Relaxed structures: Mo0.25W0.75Se2 on WSTe

In the stack, the two sheets are strained by up to about 3% to share a cell.

The stack (Mo3S13Se24Te13W22), relaxed in r2SCAN+rVV10:
75
Lattice="11.7696 0 0 -5.8848 10.1928 0 0 0 24.4515" pbc="T T F"
S 6.79 0.26 6.968
S 3.621 1.045 6.967
S 0.453 1.831 6.966
S 9.054 2.614 6.967
S 5.885 3.398 6.967
S 2.715 4.182 6.968
S -0.453 4.966 6.968
S 8.149 5.75 6.968
S 4.979 6.534 6.967
S 1.811 7.318 6.967
S -1.358 8.102 6.967
S -4.525 8.885 6.966
S 4.072 9.669 6.966
W -0.001 0 8.47
W 8.6 0.784 8.473
W 5.432 1.569 8.474
W 2.263 2.353 8.473
W -0.906 3.137 8.474
W 7.696 3.92 8.474
W 4.527 4.704 8.474
W 1.357 5.488 8.475
W -1.809 6.273 8.474
W 6.791 7.056 8.472
W 3.621 7.839 8.473
W 0.453 8.624 8.475
W -2.715 9.409 8.472
Te 6.79 0.261 10.41
Te 3.619 1.048 10.407
Te 0.449 1.829 10.405
Te 9.053 2.612 10.409
Te 5.886 3.398 10.41
Te 2.715 4.181 10.41
Te -0.453 4.966 10.41
Te 8.151 5.752 10.407
Te 4.983 6.532 10.405
Te 1.812 7.316 10.41
Te -1.357 8.105 10.408
Te -4.527 8.888 10.401
Te 4.074 9.666 10.404
Se 7.177 1.867 14.148
Se 4.231 3.567 14.148
Se 1.293 5.264 14.147
Se -1.656 6.962 14.15
Se 1.291 8.669 14.149
Se 4.235 0.168 14.155
Se 10.115 0.174 14.153
Se 1.297 1.872 14.153
Se -1.651 3.568 14.153
Se 7.174 5.267 14.151
Se 4.23 6.967 14.156
Se -4.593 8.659 14.156
Mo 0.31 0.171 15.787
W 6.203 0.17 15.787
W 3.249 1.876 15.786
W 9.133 1.862 15.786
W 0.319 3.568 15.785
Mo 6.194 3.567 15.787
W -2.637 5.273 15.786
W 3.248 5.259 15.786
Mo 0.31 6.965 15.785
W 6.203 6.964 15.787
W -2.636 8.656 15.786
W 3.248 8.672 15.786
Se 4.233 0.17 17.417
Se 10.115 0.17 17.422
Se 1.292 1.871 17.422
Se 7.177 1.865 17.421
Se -1.651 3.568 17.417
Se 4.23 3.568 17.421
Se 1.292 5.263 17.421
Se 7.177 5.27 17.421
Se -1.655 6.965 17.422
Se 4.233 6.965 17.417
Se -4.592 8.661 17.422
Se 1.293 8.667 17.421
